Relaxed crystal structures

Zr4ON (I41md), relaxed in r2SCAN:
{"group": "I4_1md", "cell": {"a": 7.646, "c": 6.593}, "sites": [["Zr", "8b", 0, 0.2067, 0], ["Zr", "8b", 0, 0.2073, 0.4922], ["O", "4a", 0, 0, 0.7466], ["N", "4a", 0, 0, 0.245]]}

Zr6CoAs2 (P-62m), relaxed in PBEsol:
{"group": "P-62m", "cell": {"a": 7.438, "c": 3.521}, "sites": [["Zr", "3f", 0.4144, 0, 0], ["Zr", "3g", 0.7524, 0, 0.5], ["Co", "1a", 0, 0, 0], ["As", "2d", "1/3", "2/3", 0.5]]}
